Relaxed structures from a DFT study of SiHF3 adsorbed on Mo(110)

They can include metastable forms and reference structures, such as a clean host or a free molecule. Learned potentials proposed many of the starting structures, and made any amorphous part.

A slab (F3HMo64Si), relaxed in rev-vdW-DF2 with the first 32 atoms held:
69
Lattice="10.9074 0 0 -3.6358 10.2836 0 0 0 27.5" pbc="T T F"
Mo 0 0 6
Mo 2.727 0 6
Mo 5.454 0 6
Mo 8.181 0 6
Mo -0.909 2.571 6
Mo 1.818 2.571 6
Mo 4.545 2.571 6
Mo 7.272 2.571 6
Mo -1.818 5.142 6
Mo 0.909 5.142 6
Mo 3.636 5.142 6
Mo 6.363 5.142 6
Mo -2.727 7.713 6
Mo 0 7.713 6
Mo 2.727 7.713 6
Mo 5.454 7.713 6
Mo 0.909 1.285 8.226
Mo 3.636 1.285 8.226
Mo 6.363 1.285 8.226
Mo 9.089 1.285 8.226
Mo 0 3.856 8.226
Mo 2.727 3.856 8.226
Mo 5.454 3.856 8.226
Mo 8.181 3.856 8.226
Mo -0.909 6.427 8.226
Mo 1.818 6.427 8.226
Mo 4.545 6.427 8.226
Mo 7.272 6.427 8.226
Mo -1.818 8.998 8.226
Mo 0.909 8.998 8.226
Mo 3.636 8.998 8.226
Mo 6.363 8.998 8.226
Mo 0 0 10.462
Mo 2.727 0.002 10.466
Mo 5.455 0.003 10.467
Mo 8.18 0 10.463
Mo -0.908 2.571 10.462
Mo 1.818 2.57 10.462
Mo 4.545 2.568 10.466
Mo 7.271 2.568 10.466
Mo 0.908 5.142 10.462
Mo 3.635 5.143 10.461
Mo 6.361 5.142 10.463
Mo 9.088 5.14 10.464
Mo -2.726 7.714 10.464
Mo 0.001 7.714 10.464
Mo 2.728 7.712 10.462
Mo 5.454 7.713 10.462
Mo 0.905 1.285 12.595
Mo 3.63 1.285 12.608
Mo 6.367 1.288 12.611
Mo 9.097 1.287 12.592
Mo 0 3.858 12.6
Mo 2.725 3.862 12.592
Mo 5.455 3.865 12.593
Mo 8.185 3.859 12.597
Mo -0.909 6.426 12.599
Mo 1.817 6.426 12.6
Mo 4.544 6.427 12.599
Mo 7.269 6.427 12.599
Mo -1.821 8.997 12.597
Mo 0.908 8.991 12.592
Mo 3.638 8.99 12.593
Mo 6.362 8.996 12.599
F 6.334 1.274 15.565
F 3.761 1.379 15.697
H 5.152 3.486 15.942
Si 5.105 2.048 16.228
F 5.179 1.783 17.788

A slab (F3HMo64Si), relaxed in rev-vdW-DF2 with the first 32 atoms held:
69
Lattice="10.9074 0 0 -3.6358 10.2836 0 0 0 27.5" pbc="T T F"
Mo 0 0 6
Mo 2.727 0 6
Mo 5.454 0 6
Mo 8.181 0 6
Mo -0.909 2.571 6
Mo 1.818 2.571 6
Mo 4.545 2.571 6
Mo 7.272 2.571 6
Mo -1.818 5.142 6
Mo 0.909 5.142 6
Mo 3.636 5.142 6
Mo 6.363 5.142 6
Mo -2.727 7.713 6
Mo 0 7.713 6
Mo 2.727 7.713 6
Mo 5.454 7.713 6
Mo 0.909 1.285 8.226
Mo 3.636 1.285 8.226
Mo 6.363 1.285 8.226
Mo 9.089 1.285 8.226
Mo 0 3.856 8.226
Mo 2.727 3.856 8.226
Mo 5.454 3.856 8.226
Mo 8.181 3.856 8.226
Mo -0.909 6.427 8.226
Mo 1.818 6.427 8.226
Mo 4.545 6.427 8.226
Mo 7.272 6.427 8.226
Mo -1.818 8.998 8.226
Mo 0.909 8.998 8.226
Mo 3.636 8.998 8.226
Mo 6.363 8.998 8.226
Mo -0.908 2.573 10.462
Mo 1.815 2.572 10.463
Mo 4.534 2.566 10.456
Mo 7.266 2.575 10.466
Mo -1.812 5.142 10.454
Mo 0.913 5.137 10.463
Mo 3.643 5.137 10.481
Mo 6.364 5.154 10.456
Mo -2.724 7.712 10.464
Mo -0.001 7.713 10.459
Mo 2.733 7.711 10.463
Mo 5.452 7.715 10.462
Mo -3.633 10.282 10.469
Mo -0.907 10.281 10.464
Mo 1.82 10.278 10.454
Mo 4.543 10.282 10.462
Mo 0.908 1.271 12.603
Mo 3.632 1.275 12.581
Mo 6.38 1.268 12.618
Mo 9.122 1.262 12.595
Mo -0.022 3.847 12.597
Mo 2.698 3.849 12.646
Mo 8.203 3.846 12.618
Mo -0.914 6.418 12.602
Mo 7.281 6.434 12.581
Mo 1.784 6.452 12.57
Mo 4.542 6.457 12.646
Mo -1.81 8.993 12.605
Mo 0.916 9.006 12.602
Mo 3.638 9.022 12.597
Mo 6.375 9.004 12.603
Mo 5.455 3.856 12.664
H 6.729 2.955 13.742
Si 4.478 4.547 14.853
F 2.873 4.124 15.067
F 4.338 6.2 15.066
F 5.122 4.094 16.247

A slab (F3HMo64Si), relaxed in rev-vdW-DF2 with the first 32 atoms held:
69
Lattice="10.9074 0 0 -3.6358 10.2836 0 0 0 27.5" pbc="T T F"
Mo 0 0 6
Mo 2.727 0 6
Mo 5.454 0 6
Mo 8.181 0 6
Mo -0.909 2.571 6
Mo 1.818 2.571 6
Mo 4.545 2.571 6
Mo 7.272 2.571 6
Mo -1.818 5.142 6
Mo 0.909 5.142 6
Mo 3.636 5.142 6
Mo 6.363 5.142 6
Mo -2.727 7.713 6
Mo 0 7.713 6
Mo 2.727 7.713 6
Mo 5.454 7.713 6
Mo 0.909 1.285 8.226
Mo 3.636 1.285 8.226
Mo 6.363 1.285 8.226
Mo 9.089 1.285 8.226
Mo 0 3.856 8.226
Mo 2.727 3.856 8.226
Mo 5.454 3.856 8.226
Mo 8.181 3.856 8.226
Mo -0.909 6.427 8.226
Mo 1.818 6.427 8.226
Mo 4.545 6.427 8.226
Mo 7.272 6.427 8.226
Mo -1.818 8.998 8.226
Mo 0.909 8.998 8.226
Mo 3.636 8.998 8.226
Mo 6.363 8.998 8.226
Mo 0 0 10.463
Mo 5.454 -0.001 10.463
Mo 8.181 0.001 10.462
Mo -0.909 2.571 10.462
Mo 1.818 2.572 10.462
Mo 4.544 2.569 10.464
Mo 7.273 2.572 10.464
Mo -1.816 5.142 10.465
Mo 0.908 5.142 10.462
Mo 3.636 5.141 10.462
Mo 6.364 5.144 10.465
Mo -2.725 7.714 10.467
Mo -0.003 7.712 10.466
Mo 2.728 7.712 10.461
Mo 5.453 7.713 10.462
Mo -0.911 10.283 10.466
Mo 0.908 1.294 12.592
Mo 3.637 1.29 12.597
Mo 6.363 1.283 12.599
Mo 9.088 1.285 12.599
Mo 0.001 3.853 12.595
Mo 2.728 3.857 12.6
Mo 5.452 3.856 12.599
Mo 8.18 3.853 12.597
Mo -0.907 6.421 12.607
Mo 1.824 6.428 12.592
Mo 4.544 6.426 12.6
Mo 7.265 6.424 12.593
Mo -1.817 9.003 12.613
Mo 0.917 9.002 12.593
Mo 3.636 8.997 12.6
Mo 6.355 8.997 12.593
F -1.818 8.975 15.547
F -0.859 6.588 15.723
H 0.657 8.608 15.956
Si -0.684 8.085 16.235
F -0.975 8.09 17.792

A slab (F3HMo64Si), relaxed in rev-vdW-DF2 with the first 32 atoms held:
69
Lattice="10.9074 0 0 -3.6358 10.2836 0 0 0 27.5" pbc="T T F"
Mo 0 0 6
Mo 2.727 0 6
Mo 5.454 0 6
Mo 8.181 0 6
Mo -0.909 2.571 6
Mo 1.818 2.571 6
Mo 4.545 2.571 6
Mo 7.272 2.571 6
Mo -1.818 5.142 6
Mo 0.909 5.142 6
Mo 3.636 5.142 6
Mo 6.363 5.142 6
Mo -2.727 7.713 6
Mo 0 7.713 6
Mo 2.727 7.713 6
Mo 5.454 7.713 6
Mo 0.909 1.285 8.226
Mo 3.636 1.285 8.226
Mo 6.363 1.285 8.226
Mo 9.089 1.285 8.226
Mo 0 3.856 8.226
Mo 2.727 3.856 8.226
Mo 5.454 3.856 8.226
Mo 8.181 3.856 8.226
Mo -0.909 6.427 8.226
Mo 1.818 6.427 8.226
Mo 4.545 6.427 8.226
Mo 7.272 6.427 8.226
Mo -1.818 8.998 8.226
Mo 0.909 8.998 8.226
Mo 3.636 8.998 8.226
Mo 6.363 8.998 8.226
Mo 2.728 0.001 10.464
Mo 5.454 -0.001 10.462
Mo 8.181 0.001 10.462
Mo -0.909 2.571 10.462
Mo 1.817 2.572 10.463
Mo 4.547 2.572 10.466
Mo 7.272 2.571 10.463
Mo -1.817 5.141 10.462
Mo 0.907 5.142 10.461
Mo 3.639 5.143 10.466
Mo 6.361 5.14 10.467
Mo 0 7.713 10.462
Mo 2.727 7.713 10.462
Mo 5.452 7.712 10.466
Mo 8.18 7.711 10.464
Mo 7.27 10.282 10.464
Mo 0.909 1.288 12.599
Mo 3.635 1.281 12.597
Mo 6.364 1.278 12.593
Mo 9.091 1.286 12.599
Mo 0 3.857 12.599
Mo 2.719 3.853 12.593
Mo 5.453 3.851 12.611
Mo 8.188 3.857 12.593
Mo -0.909 6.428 12.6
Mo 1.811 6.427 12.592
Mo 4.543 6.433 12.608
Mo 7.278 6.431 12.592
Mo -1.816 8.999 12.599
Mo 0.908 8.998 12.6
Mo 3.635 9.002 12.595
Mo 6.363 9.002 12.598
F 5.446 3.889 15.578
F 4.489 6.281 15.693
H 2.964 4.269 15.938
Si 4.302 4.792 16.23
F 4.565 4.819 17.792

A slab (F3HMo64Si), relaxed in rev-vdW-DF2 with the first 32 atoms held:
69
Lattice="10.9074 0 0 -3.6358 10.2836 0 0 0 27.5" pbc="T T F"
Mo 0 0 6
Mo 2.727 0 6
Mo 5.454 0 6
Mo 8.181 0 6
Mo -0.909 2.571 6
Mo 1.818 2.571 6
Mo 4.545 2.571 6
Mo 7.272 2.571 6
Mo -1.818 5.142 6
Mo 0.909 5.142 6
Mo 3.636 5.142 6
Mo 6.363 5.142 6
Mo -2.727 7.713 6
Mo 0 7.713 6
Mo 2.727 7.713 6
Mo 5.454 7.713 6
Mo 0.909 1.285 8.226
Mo 3.636 1.285 8.226
Mo 6.363 1.285 8.226
Mo 9.089 1.285 8.226
Mo 0 3.856 8.226
Mo 2.727 3.856 8.226
Mo 5.454 3.856 8.226
Mo 8.181 3.856 8.226
Mo -0.909 6.427 8.226
Mo 1.818 6.427 8.226
Mo 4.545 6.427 8.226
Mo 7.272 6.427 8.226
Mo -1.818 8.998 8.226
Mo 0.909 8.998 8.226
Mo 3.636 8.998 8.226
Mo 6.363 8.998 8.226
Mo 0 0 10.462
Mo 2.726 0 10.462
Mo 5.454 0.002 10.466
Mo 8.181 0.003 10.467
Mo -0.909 2.569 10.465
Mo 1.819 2.571 10.462
Mo 4.545 2.57 10.463
Mo 7.271 2.568 10.466
Mo 0.908 5.14 10.464
Mo 3.635 5.142 10.462
Mo 6.362 5.143 10.461
Mo 9.088 5.141 10.463
Mo -2.727 7.713 10.462
Mo 0.001 7.715 10.464
Mo 2.728 7.714 10.464
Mo 5.454 7.713 10.462
Mo 0.916 1.287 12.594
Mo 3.631 1.285 12.594
Mo 6.358 1.286 12.613
Mo 9.095 1.288 12.607
Mo 0.004 3.858 12.598
Mo 2.727 3.858 12.6
Mo 5.452 3.864 12.59
Mo 8.182 3.865 12.594
Mo -0.911 6.426 12.599
Mo 1.818 6.425 12.599
Mo 4.544 6.427 12.6
Mo 7.271 6.427 12.599
Mo -1.819 8.997 12.599
Mo 0.905 8.996 12.597
Mo 3.635 8.99 12.591
Mo 6.365 8.991 12.594
F 9.028 1.28 15.636
F 6.45 1.351 15.602
H 7.795 3.472 15.965
Si 7.751 2.03 16.228
F 7.72 1.744 17.786
